Relaxed structures from a DFT study of S substituting for Ni at the Σ3 (112)[1-10] symmetric tilt grain boundary in CsCl-type NiAl

They can include metastable forms and reference structures, such as a clean host or a free molecule. Learned potentials proposed many of the starting structures, and made any amorphous part.

A slab (Al88Ni87S), relaxed in r2SCAN with the first 24 atoms held:
176
Lattice="8.0999 4.9602 0 -8.0999 4.9602 0 0 0 37.57" pbc="T T F"
Al -3.037 2.486 18.064
Al 1.013 2.486 18.064
Ni -7.087 4.933 18.107
Ni -3.037 4.933 18.107
Ni 1.013 4.933 18.107
Ni 5.063 4.933 18.107
Al -3.037 7.446 18.064
Al 1.013 7.446 18.064
Al -1.012 0.849 19.371
Ni -5.062 3.335 19.375
Ni -1.012 3.335 19.375
Ni 3.038 3.335 19.375
Al -5.062 5.809 19.371
Al -1.012 5.809 19.371
Al 3.038 5.809 19.371
Ni -1.012 8.295 19.375
Ni -7.087 4.955 20.629
Ni -3.037 4.955 20.629
Ni 1.013 4.955 20.629
Ni 5.063 4.955 20.629
Al -3.037 2.508 20.678
Al 1.013 2.507 20.678
Al -3.037 7.468 20.678
Al 1.013 7.468 20.678
S -1.014 6.053 5.594
Al -3.093 4.07 6.486
Al 1.065 4.07 6.487
Al 5.063 4.13 6.515
Al 1.009 9.09 6.515
Ni 1.02 1.593 6.636
Ni -2.951 6.54 6.596
Ni 0.924 6.54 6.597
Ni 5.051 6.554 6.636
Al -1.014 2.475 7.487
Al 3.068 2.468 7.496
Al 3.005 7.428 7.496
Ni -1.015 4.937 7.601
Ni -5.049 4.991 7.588
Ni 3.021 4.99 7.588
Ni 7.086 4.995 7.617
Al -1.013 7.504 7.619
Al 1.024 0.817 8.833
Ni -3.04 3.299 8.791
Ni 1.016 3.298 8.792
Ni 5.054 3.294 8.806
Al -3.042 5.776 8.836
Al 1.015 5.776 8.836
Al 5.05 5.777 8.833
Ni 1.019 8.254 8.806
Ni -1.013 1.668 9.92
Al -5.056 4.148 9.931
Al -1.013 4.14 9.938
Al 3.031 4.148 9.931
Ni -5.068 6.642 9.953
Ni -1.013 6.63 9.973
Ni 3.042 6.642 9.953
Al -1.013 9.109 9.952
Al -3.033 2.473 11.129
Al 1.008 2.473 11.129
Ni -7.083 4.942 11.136
Ni -3.038 4.945 11.148
Ni 1.012 4.944 11.149
Ni 5.058 4.942 11.137
Al -3.043 7.432 11.137
Al 1.018 7.432 11.137
Al -1.012 0.83 12.287
Ni -5.056 3.308 12.279
Ni -1.012 3.301 12.275
Ni 3.031 3.309 12.279
Al -5.064 5.793 12.293
Al -1.012 5.787 12.302
Al 3.039 5.793 12.293
Ni -1.012 8.26 12.278
Ni 1.01 1.668 13.479
Al -3.034 4.142 13.468
Al 1.01 4.141 13.468
Al 5.062 4.143 13.463
Ni -3.039 6.628 13.484
Ni 1.015 6.628 13.484
Ni 5.066 6.629 13.479
Al 1.014 9.102 13.462
Al -1.012 2.486 14.644
Al 3.036 2.487 14.644
Ni -5.062 4.971 14.628
Ni -1.012 4.973 14.637
Ni 3.039 4.971 14.629
Ni 7.088 4.968 14.622
Al -1.012 7.447 14.645
Al 3.041 7.447 14.643
Al 1.011 0.831 15.805
Ni -3.035 3.328 15.791
Ni 1.012 3.328 15.791
Ni 5.062 3.328 15.788
Al -3.039 5.792 15.808
Al 1.014 5.792 15.808
Al 5.065 5.792 15.805
Ni 1.014 8.288 15.788
Ni -1.012 1.653 17.02
Al -5.062 4.142 16.986
Al -1.012 4.141 16.988
Al 3.038 4.142 16.986
Ni -5.063 6.612 17.016
Ni -1.012 6.612 17.016
Ni 3.039 6.612 17.017
Al -1.012 9.103 16.984
Ni -1.012 1.671 21.73
Ni -5.06 6.627 21.722
Ni -1.012 6.631 21.722
Ni 3.036 6.627 21.721
Al -5.061 4.159 21.756
Al -1.012 4.161 21.762
Al 3.037 4.158 21.756
Al -1.012 9.122 21.756
Al 1.015 0.849 22.931
Al -3.034 5.809 22.935
Al 1.01 5.809 22.935
Al 5.061 5.81 22.931
Ni -3.036 3.346 22.962
Ni 1.013 3.346 22.962
Ni 5.064 3.347 22.951
Ni 1.012 8.306 22.951
Al -1.012 2.51 24.104
Al 3.044 2.497 24.084
Ni -5.058 4.982 24.106
Ni -1.012 4.994 24.12
Ni 3.035 4.983 24.106
Ni 7.088 4.995 24.102
Al -1.012 7.465 24.091
Al 3.033 7.457 24.084
Ni 1.022 1.689 25.261
Al -3.033 4.167 25.297
Al 1.01 4.167 25.297
Al 5.066 4.166 25.278
Ni -3.03 6.644 25.274
Ni 1.006 6.644 25.274
Ni 5.054 6.649 25.261
Al 1.011 9.126 25.278
Al -1.012 0.858 26.423
Ni -5.071 3.297 26.418
Ni 3.047 3.297 26.417
Al -5.052 5.794 26.43
Al 3.029 5.794 26.43
Ni -1.012 8.281 26.433
Ni -1.012 3.334 26.471
Al -1.012 5.812 26.459
Al -3.041 2.512 27.619
Al 1.017 2.512 27.619
Ni -7.088 5.008 27.606
Ni 5.065 5.009 27.606
Al -3.028 7.475 27.633
Al 1.003 7.475 27.633
Ni -3.025 5.01 27.656
Ni 1.001 5.011 27.655
Ni -1.012 1.692 28.748
Al -5.078 4.128 28.715
Al 3.053 4.128 28.715
Ni -5.053 6.608 28.746
Ni 3.029 6.608 28.746
Al -1.012 9.136 28.721
Al -1.012 4.182 28.849
Ni -1.012 6.644 28.817
Ni -3.067 3.312 29.925
Ni 1.041 3.312 29.926
Ni 5.063 3.327 29.981
Ni 1.01 8.287 29.982
Al 1.034 0.834 30.051
Al -3.002 5.774 30.064
Al 0.977 5.774 30.064
Al 5.04 5.794 30.051
Ni -5.029 4.878 30.902
Ni 3.004 4.878 30.902
Ni 7.087 4.997 30.911
Al -1.014 2.511 31.008
Al -1.014 7.601 31.03
Al 3.046 2.443 31.064
Al 3.028 7.403 31.064

A slab (Al88Ni87S), relaxed in r2SCAN with the first 24 atoms held:
176
Lattice="8.0999 4.9602 0 -8.0999 4.9602 0 0 0 37.57" pbc="T T F"
Al -3.037 2.486 18.064
Al 1.013 2.486 18.064
Ni -7.087 4.933 18.107
Ni -3.037 4.933 18.107
Ni 1.013 4.933 18.107
Ni 5.063 4.933 18.107
Al -3.037 7.446 18.064
Al 1.013 7.446 18.064
Al -1.012 0.849 19.371
Ni -5.062 3.335 19.375
Ni -1.012 3.335 19.375
Ni 3.038 3.335 19.375
Al -5.062 5.809 19.371
Al -1.012 5.809 19.371
Al 3.038 5.809 19.371
Ni -1.012 8.295 19.375
Ni -7.087 4.955 20.629
Ni -3.037 4.955 20.629
Ni 1.013 4.955 20.629
Ni 5.063 4.955 20.629
Al -3.037 2.508 20.678
Al 1.013 2.507 20.678
Al -3.037 7.468 20.678
Al 1.013 7.468 20.678
Al -3.039 4.104 6.503
Al 1.011 4.104 6.503
Al 5.061 4.104 6.503
Al 1.011 9.064 6.503
Ni 1.012 1.575 6.651
Ni -3.038 6.535 6.651
Ni 1.012 6.535 6.651
Ni 5.062 6.535 6.651
Al -1.013 2.481 7.501
Al 3.037 2.481 7.501
Al -1.013 7.441 7.501
Al 3.037 7.441 7.501
Ni -5.064 4.983 7.604
Ni -1.014 4.983 7.604
Ni 3.036 4.983 7.604
Ni 7.086 4.983 7.604
Al 1.012 0.808 8.839
Ni -3.037 3.288 8.805
Ni 1.012 3.288 8.805
Ni 5.063 3.288 8.805
Al -3.038 5.768 8.839
Al 1.012 5.768 8.839
Al 5.062 5.768 8.839
Ni 1.013 8.248 8.805
Ni -1.012 1.683 9.946
Al -5.062 4.147 9.935
Al -1.012 4.147 9.935
Al 3.038 4.147 9.935
Ni -5.062 6.643 9.946
Ni -1.012 6.644 9.946
Ni 3.038 6.644 9.946
Al -1.012 9.107 9.935
Al -3.037 2.473 11.135
Al 1.013 2.473 11.135
Ni -7.087 4.943 11.144
Ni -3.037 4.944 11.144
Ni 1.013 4.944 11.144
Ni 5.063 4.944 11.144
Al -3.037 7.433 11.135
Al 1.013 7.433 11.135
Al -1.012 0.83 12.292
Ni -5.062 3.303 12.279
Ni -1.012 3.303 12.279
Ni 3.038 3.303 12.279
Al -5.062 5.79 12.292
Al -1.012 5.79 12.292
Al 3.038 5.79 12.292
Ni -1.012 8.264 12.279
Ni 1.013 1.665 13.48
Al -3.037 4.14 13.465
Al 1.013 4.14 13.465
Al 5.063 4.14 13.465
Ni -3.037 6.625 13.48
Ni 1.013 6.626 13.48
Ni 5.063 6.626 13.48
Al 1.013 9.1 13.465
Al -1.012 2.484 14.644
Al 3.038 2.484 14.644
Ni -5.062 4.968 14.628
Ni -1.011 4.968 14.628
Ni 3.039 4.968 14.627
Ni 7.088 4.968 14.628
Al -1.012 7.444 14.644
Al 3.038 7.444 14.644
Al 1.013 0.831 15.806
Ni -3.036 3.327 15.788
Ni 1.013 3.327 15.788
Ni 5.064 3.326 15.789
Al -3.037 5.791 15.806
Al 1.013 5.791 15.806
Al 5.063 5.791 15.806
Ni 1.014 8.287 15.789
Ni -1.012 1.65 17.018
Al -5.062 4.141 16.985
Al -1.012 4.141 16.985
Al 3.038 4.141 16.985
Ni -5.062 6.611 17.018
Ni -1.012 6.611 17.018
Ni 3.038 6.611 17.018
Al -1.012 9.101 16.985
Ni -1.012 1.669 21.719
Ni -5.061 6.627 21.726
Ni -1.013 6.627 21.726
Ni 3.039 6.629 21.719
Al -5.063 4.158 21.755
Al -1.011 4.158 21.756
Al 3.037 4.159 21.757
Al -1.011 9.119 21.756
Al 1.011 0.852 22.935
Al -3.036 5.809 22.936
Al 1.015 5.812 22.934
Al 5.063 5.808 22.93
Ni -3.037 3.342 22.954
Ni 1.016 3.348 22.962
Ni 5.064 3.342 22.954
Ni 1.011 8.309 22.961
Al -1.011 2.502 24.088
Al 3.041 2.504 24.096
Ni -5.064 4.99 24.098
Ni -1.009 4.989 24.099
Ni 3.041 4.99 24.102
Ni 7.086 4.99 24.101
Al -1.014 7.464 24.096
Al 3.038 7.462 24.088
Ni 1.016 1.698 25.273
Al -3.037 4.161 25.273
Al 1.018 4.172 25.291
Al 5.064 4.153 25.276
Ni -3.036 6.641 25.284
Ni 5.063 6.63 25.274
Ni 1.011 6.657 25.273
Al 1.009 9.132 25.29
Al -1.003 0.85 26.43
Ni -5.061 3.316 26.424
Ni -1.013 3.316 26.425
Al -5.063 5.806 26.428
Al -1.01 5.807 26.43
Al 3.03 5.81 26.432
Ni 3.043 3.31 26.452
Ni -1.016 8.271 26.451
Al -3.037 2.517 27.61
Al 1.001 2.531 27.644
Ni -7.08 5.032 27.63
Ni -3.037 5 27.602
Ni 1.007 5.032 27.632
Ni 5.064 5.006 27.579
Al 1.025 7.491 27.644
Al -3.036 7.482 27.685
Al -5.082 4.13 28.732
Al -0.993 4.13 28.732
Al 3.049 4.145 28.735
Al -1.022 9.106 28.734
Ni -1.029 1.644 28.774
Ni -5.099 6.614 28.757
Ni -0.974 6.615 28.759
Ni 3.054 6.603 28.776
Ni -3.038 3.335 29.932
Ni 1.06 3.389 30.009
Al -3.038 5.769 29.958
Al 5.063 5.819 29.976
Ni 0.964 8.348 30.01
Al 0.994 0.871 30.081
Al 1.033 5.831 30.086
Ni -5.037 4.981 30.904
Ni -1.039 4.982 30.904
Al 3.141 2.513 31.021
Ni 3.091 4.938 30.967
Ni 7.037 4.943 30.965
Al -1.123 7.476 31.022
Al -1.015 2.54 31.052
Al 3.04 7.499 31.054
S 5.066 4.114 31.814
